Relaxed structures from a DFT study of SiC (P63mc); 4H polytype, in shear on (11-22) along [-1-123]

They can include metastable forms, forms that only their symmetry keeps from distorting, and reference structures, such as a clean host or a free molecule. Many lattices were held, and may come from another functional.

The crystal (SiC), relaxed in r2SCAN with its shear strain held at 1.4% and its other strains free:
{"group": "Cc", "cell": {"a": 3.067, "b": 5.331, "c": 10.102, "beta": 90.74}, "sites": [["C", "4a", 0.4994, 0.1672, 0.9378], ["C", "4a", 0.4995, 0.5, 0.1872], ["Si", "4a", 0.0005, 0.0002, 0], ["Si", "4a", 0.0005, 0.333, 0.25]]}

The crystal (SiC), relaxed in r2SCAN with its shear strain held at 3.5% and its other strains free:
{"group": "Cc", "cell": {"a": 3.054, "b": 5.335, "c": 10.143, "beta": 91.86}, "sites": [["C", "4a", 0.4984, 0.1684, 0.9377], ["C", "4a", 0.4988, 0.4998, 0.1871], ["Si", "4a", 0.0014, 0.3323, 0.2501], ["Si", "4a", 0.0014, 0.0009, 0.0001]]}

The crystal (SiC), relaxed in r2SCAN with its shear strain held at 7% and its other strains free:
{"group": "Cc", "cell": {"a": 3.035, "b": 5.342, "c": 10.209, "beta": 93.77}, "sites": [["C", "4a", 0.4968, 0.1711, 0.9374], ["C", "4a", 0.4974, 0.4992, 0.1869], ["Si", "4a", 0.0028, 0.3306, 0.2503], ["Si", "4a", 0.003, 0.0025, 0.0004]]}

The crystal (SiC), relaxed in r2SCAN with its shear strain held at 10.5% and its other strains free:
{"group": "Cc", "cell": {"a": 3.02, "b": 5.35, "c": 10.27, "beta": 95.71}, "sites": [["C", "4a", 0.4951, 0.1745, 0.9372], ["C", "4a", 0.4957, 0.4987, 0.1867], ["Si", "4a", 0.0043, 0.3288, 0.2506], ["Si", "4a", 0.0049, 0.0046, 0.0006]]}

The crystal (SiC), relaxed in r2SCAN with its shear strain held at 14% and its other strains free:
{"group": "Cc", "cell": {"a": 3.006, "b": 5.358, "c": 10.332, "beta": 97.65}, "sites": [["C", "4a", 0.4933, 0.1788, 0.9368], ["C", "4a", 0.4941, 0.4977, 0.1865], ["Si", "4a", 0.0059, 0.3263, 0.2508], ["Si", "4a", 0.0067, 0.0073, 0.0009]]}

The crystal (SiC), relaxed in r2SCAN with its shear strain held at 17.5% and its other strains free:
{"group": "Cc", "cell": {"a": 2.996, "b": 5.369, "c": 10.319, "beta": 97.01}, "sites": [["C", "4a", 0.1947, 0.0661, 0.9366], ["C", "4a", 0.4443, 0.2464, 0.6862], ["Si", "4a", 0.242, 0.2607, 0.5011], ["Si", "4a", 0.494, 0.4267, 0.2511]]}

The crystal (SiC), relaxed in r2SCAN with its shear strain held at 21% and its other strains free:
{"group": "Cc", "cell": {"a": 2.987, "b": 5.379, "c": 10.267, "beta": 94.96}, "sites": [["C", "4a", 0.1955, 0.0603, 0.9363], ["C", "4a", 0.4466, 0.2449, 0.6859], ["Si", "4a", 0.2395, 0.2646, 0.5015], ["Si", "4a", 0.4934, 0.4301, 0.2513]]}

The crystal (SiC), relaxed in r2SCAN with its shear strain held at 24.5% and its other strains free:
{"group": "Cc", "cell": {"a": 2.981, "b": 5.391, "c": 10.213, "beta": 92.89}, "sites": [["C", "4a", 0.1965, 0.0538, 0.936], ["C", "4a", 0.4489, 0.2429, 0.6855], ["Si", "4a", 0.2369, 0.2689, 0.5018], ["Si", "4a", 0.4928, 0.4342, 0.2517]]}

The crystal (SiC), relaxed in r2SCAN with its shear strain held at 28% and its other strains free:
{"group": "Cc", "cell": {"a": 2.976, "b": 5.402, "c": 10.163, "beta": 90.83}, "sites": [["C", "4a", 0.1963, 0.047, 0.9355], ["C", "4a", 0.4523, 0.2411, 0.6851], ["Si", "4a", 0.2333, 0.2736, 0.5023], ["Si", "4a", 0.4931, 0.4381, 0.252]]}

The crystal (SiC), relaxed in r2SCAN with its shear strain held at 31.5% and its other strains free:
{"group": "Cc", "cell": {"a": 2.969, "b": 5.413, "c": 10.114, "beta": 91.23}, "sites": [["C", "4a", 0.1962, 0.4598, 0.0649], ["C", "4a", 0.4566, 0.261, 0.3155], ["Si", "4a", 0.2288, 0.2217, 0.497], ["Si", "4a", 0.4935, 0.0576, 0.7476]]}

The crystal (SiC), relaxed in r2SCAN with its shear strain held at 34.12% and its other strains free:
{"group": "Cc", "cell": {"a": 2.965, "b": 5.419, "c": 10.078, "beta": 92.79}, "sites": [["C", "4a", 0.1953, 0.4644, 0.0652], ["C", "4a", 0.4622, 0.2635, 0.3161], ["Si", "4a", 0.2229, 0.2186, 0.4964], ["Si", "4a", 0.4947, 0.0538, 0.7473]]}

The crystal (SiC), relaxed in r2SCAN with its shear strain held at 33.25% and its other strains free:
{"group": "Cc", "cell": {"a": 2.966, "b": 5.415, "c": 10.088, "beta": 92.27}, "sites": [["C", "4a", 0.1948, 0.4625, 0.065], ["C", "4a", 0.4616, 0.2633, 0.3159], ["Si", "4a", 0.2238, 0.2199, 0.4965], ["Si", "4a", 0.4949, 0.0547, 0.7475]]}

The crystal (SiC), relaxed in PBEsol with its shear strain held at 1.4% and its other strains free:
{"group": "Cc", "cell": {"a": 3.07, "b": 5.336, "c": 10.11, "beta": 90.74}, "sites": [["C", "4a", 0.4993, 0.1674, 0.9378], ["C", "4a", 0.4995, 0.5, 0.1872], ["Si", "4a", 0.0006, 0.0004, 0], ["Si", "4a", 0.0006, 0.333, 0.25]]}

The crystal (SiC), relaxed in PBEsol with its shear strain held at 3.5% and its other strains free:
{"group": "Cc", "cell": {"a": 3.057, "b": 5.34, "c": 10.15, "beta": 91.87}, "sites": [["C", "4a", 0.4982, 0.1685, 0.9376], ["C", "4a", 0.4986, 0.4999, 0.1871], ["Si", "4a", 0.0016, 0.0009, 0.0001], ["Si", "4a", 0.0016, 0.3323, 0.2502]]}

The crystal (SiC), relaxed in PBEsol with its shear strain held at 7% and its other strains free:
{"group": "Cc", "cell": {"a": 3.038, "b": 5.347, "c": 10.214, "beta": 93.78}, "sites": [["C", "4a", 0.4963, 0.1713, 0.9374], ["C", "4a", 0.497, 0.4993, 0.1868], ["Si", "4a", 0.0033, 0.3307, 0.2504], ["Si", "4a", 0.0034, 0.0025, 0.0004]]}

The crystal (SiC), relaxed in PBEsol with its shear strain held at 10.5% and its other strains free:
{"group": "Cc", "cell": {"a": 3.022, "b": 5.355, "c": 10.273, "beta": 95.72}, "sites": [["C", "4a", 0.4943, 0.1747, 0.937], ["C", "4a", 0.4952, 0.4989, 0.1866], ["Si", "4a", 0.005, 0.3289, 0.2507], ["Si", "4a", 0.0054, 0.0046, 0.0007]]}

The crystal (SiC), relaxed in PBEsol with its shear strain held at 14% and its other strains free:
{"group": "Cc", "cell": {"a": 3.008, "b": 5.365, "c": 10.33, "beta": 97.68}, "sites": [["C", "4a", 0.4926, 0.1794, 0.9367], ["C", "4a", 0.493, 0.4977, 0.1863], ["Si", "4a", 0.0066, 0.3262, 0.251], ["Si", "4a", 0.0078, 0.0078, 0.001]]}

The crystal (SiC), relaxed in PBEsol with its shear strain held at 17.5% and its other strains free:
{"group": "Cc", "cell": {"a": 2.996, "b": 5.375, "c": 10.314, "beta": 96.99}, "sites": [["C", "4a", 0.1954, 0.0653, 0.9364], ["C", "4a", 0.4455, 0.2462, 0.686], ["Si", "4a", 0.2408, 0.2614, 0.5013], ["Si", "4a", 0.4933, 0.427, 0.2512]]}

The crystal (SiC), relaxed in PBEsol with its shear strain held at 21% and its other strains free:
{"group": "Cc", "cell": {"a": 2.988, "b": 5.386, "c": 10.256, "beta": 94.93}, "sites": [["C", "4a", 0.1967, 0.0591, 0.9361], ["C", "4a", 0.448, 0.2445, 0.6857], ["Si", "4a", 0.238, 0.2656, 0.5016], ["Si", "4a", 0.4923, 0.4306, 0.2516]]}

The crystal (SiC), relaxed in PBEsol with its shear strain held at 24.5% and its other strains free:
{"group": "Cc", "cell": {"a": 2.98, "b": 5.396, "c": 10.198, "beta": 92.86}, "sites": [["C", "4a", 0.1973, 0.0526, 0.9357], ["C", "4a", 0.4515, 0.2425, 0.6852], ["Si", "4a", 0.2344, 0.2701, 0.5022], ["Si", "4a", 0.4918, 0.4344, 0.2519]]}

The crystal (SiC), relaxed in PBEsol with its shear strain held at 28% and its other strains free:
{"group": "Cc", "cell": {"a": 2.971, "b": 5.405, "c": 10.143, "beta": 90.79}, "sites": [["C", "4a", 0.1975, 0.0457, 0.9352], ["C", "4a", 0.456, 0.2399, 0.6846], ["Si", "4a", 0.2297, 0.275, 0.5029], ["Si", "4a", 0.4918, 0.439, 0.2523]]}

The crystal (SiC), relaxed in PBEsol with its shear strain held at 32.37% and its other strains free:
{"group": "Cc", "cell": {"a": 2.96, "b": 5.412, "c": 10.073, "beta": 91.81}, "sites": [["C", "4a", 0.1965, 0.4627, 0.0654], ["C", "4a", 0.465, 0.2642, 0.3164], ["Si", "4a", 0.2204, 0.2188, 0.496], ["Si", "4a", 0.4931, 0.0548, 0.7472]]}

The crystal (SiC), relaxed in PBEsol with its shear strain held at 31.5% and its other strains free:
{"group": "Cc", "cell": {"a": 2.962, "b": 5.411, "c": 10.086, "beta": 91.29}, "sites": [["C", "4a", 0.1957, 0.4609, 0.0652], ["C", "4a", 0.4644, 0.264, 0.3163], ["Si", "4a", 0.2212, 0.2202, 0.4962], ["Si", "4a", 0.4937, 0.0556, 0.7473]]}

The crystal (SiC), relaxed in PBEsol with its shear strain held at 29.75% and its other strains free:
{"group": "Cc", "cell": {"a": 2.967, "b": 5.408, "c": 10.115, "beta": 90.25}, "sites": [["C", "4a", 0.1969, 0.4576, 0.065], ["C", "4a", 0.4597, 0.2621, 0.3158], ["Si", "4a", 0.226, 0.2225, 0.4967], ["Si", "4a", 0.4923, 0.0583, 0.7475]]}

The crystal (SiC), relaxed in RPBE with its shear strain held at 1.4% and its other strains free:
{"group": "Cc", "cell": {"a": 3.098, "b": 5.384, "c": 10.201, "beta": 90.74}, "sites": [["C", "4a", 0.4993, 0.1673, 0.9378], ["C", "4a", 0.4996, 0.5, 0.1872], ["Si", "4a", 0.0005, 0.0004, 0], ["Si", "4a", 0.0006, 0.333, 0.25]]}

The crystal (SiC), relaxed in RPBE with its shear strain held at 3.5% and its other strains free:
{"group": "Cc", "cell": {"a": 3.085, "b": 5.388, "c": 10.243, "beta": 91.86}, "sites": [["C", "4a", 0.4983, 0.1684, 0.9377], ["C", "4a", 0.4988, 0.4999, 0.1871], ["Si", "4a", 0.0014, 0.0009, 0.0001], ["Si", "4a", 0.0014, 0.3324, 0.2501]]}

The crystal (SiC), relaxed in RPBE with its shear strain held at 7% and its other strains free:
{"group": "Cc", "cell": {"a": 3.065, "b": 5.395, "c": 10.309, "beta": 93.76}, "sites": [["C", "4a", 0.4966, 0.1711, 0.9374], ["C", "4a", 0.4974, 0.4994, 0.1869], ["Si", "4a", 0.0029, 0.3308, 0.2504], ["Si", "4a", 0.0031, 0.0024, 0.0003]]}

The crystal (SiC), relaxed in RPBE with its shear strain held at 10.5% and its other strains free:
{"group": "Cc", "cell": {"a": 3.05, "b": 5.403, "c": 10.372, "beta": 95.7}, "sites": [["C", "4a", 0.4948, 0.1743, 0.9371], ["C", "4a", 0.4958, 0.499, 0.1867], ["Si", "4a", 0.0045, 0.3291, 0.2506], ["Si", "4a", 0.0049, 0.0043, 0.0006]]}

The crystal (SiC), relaxed in RPBE with its shear strain held at 14% and its other strains free:
{"group": "Cc", "cell": {"a": 3.036, "b": 5.412, "c": 10.432, "beta": 97.65}, "sites": [["C", "4a", 0.4932, 0.1789, 0.9369], ["C", "4a", 0.4939, 0.498, 0.1865], ["Si", "4a", 0.006, 0.3266, 0.2508], ["Si", "4a", 0.007, 0.0073, 0.0008]]}

The crystal (SiC), relaxed in RPBE with its shear strain held at 17.5% and its other strains free:
{"group": "Cc", "cell": {"a": 3.025, "b": 5.422, "c": 10.42, "beta": 97.01}, "sites": [["C", "4a", 0.1949, 0.066, 0.9365], ["C", "4a", 0.4445, 0.2467, 0.6862], ["Si", "4a", 0.2417, 0.2607, 0.5011], ["Si", "4a", 0.4939, 0.4264, 0.2511]]}

The crystal (SiC), relaxed in RPBE with its shear strain held at 21% and its other strains free:
{"group": "Cc", "cell": {"a": 3.017, "b": 5.433, "c": 10.364, "beta": 94.95}, "sites": [["C", "4a", 0.1962, 0.06, 0.9363], ["C", "4a", 0.4466, 0.2452, 0.6859], ["Si", "4a", 0.2393, 0.2648, 0.5014], ["Si", "4a", 0.4929, 0.4299, 0.2514]]}

The crystal (SiC), relaxed in RPBE with its shear strain held at 24.5% and its other strains free:
{"group": "Cc", "cell": {"a": 3.008, "b": 5.443, "c": 10.315, "beta": 92.9}, "sites": [["C", "4a", 0.1968, 0.0537, 0.9358], ["C", "4a", 0.449, 0.2431, 0.6856], ["Si", "4a", 0.2367, 0.2692, 0.5019], ["Si", "4a", 0.4924, 0.434, 0.2517]]}

The crystal (SiC), relaxed in RPBE with its shear strain held at 28% and its other strains free:
{"group": "Cc", "cell": {"a": 3.002, "b": 5.453, "c": 10.257, "beta": 90.83}, "sites": [["C", "4a", 0.1975, 0.047, 0.9355], ["C", "4a", 0.4527, 0.2412, 0.685], ["Si", "4a", 0.2327, 0.2738, 0.5025], ["Si", "4a", 0.4921, 0.4379, 0.2521]]}

The crystal (SiC), relaxed in RPBE with its shear strain held at 33.25% and its other strains free:
{"group": "Cc", "cell": {"a": 2.992, "b": 5.465, "c": 10.177, "beta": 92.29}, "sites": [["C", "4a", 0.1976, 0.4632, 0.0652], ["C", "4a", 0.4612, 0.2625, 0.316], ["Si", "4a", 0.2237, 0.2189, 0.4964], ["Si", "4a", 0.4925, 0.0555, 0.7473]]}

The crystal (SiC), relaxed in RPBE with its shear strain held at 31.5% and its other strains free:
{"group": "Cc", "cell": {"a": 2.995, "b": 5.461, "c": 10.202, "beta": 91.25}, "sites": [["C", "4a", 0.1976, 0.4597, 0.065], ["C", "4a", 0.4582, 0.2616, 0.3157], ["Si", "4a", 0.2269, 0.2214, 0.4968], ["Si", "4a", 0.4923, 0.0575, 0.7475]]}
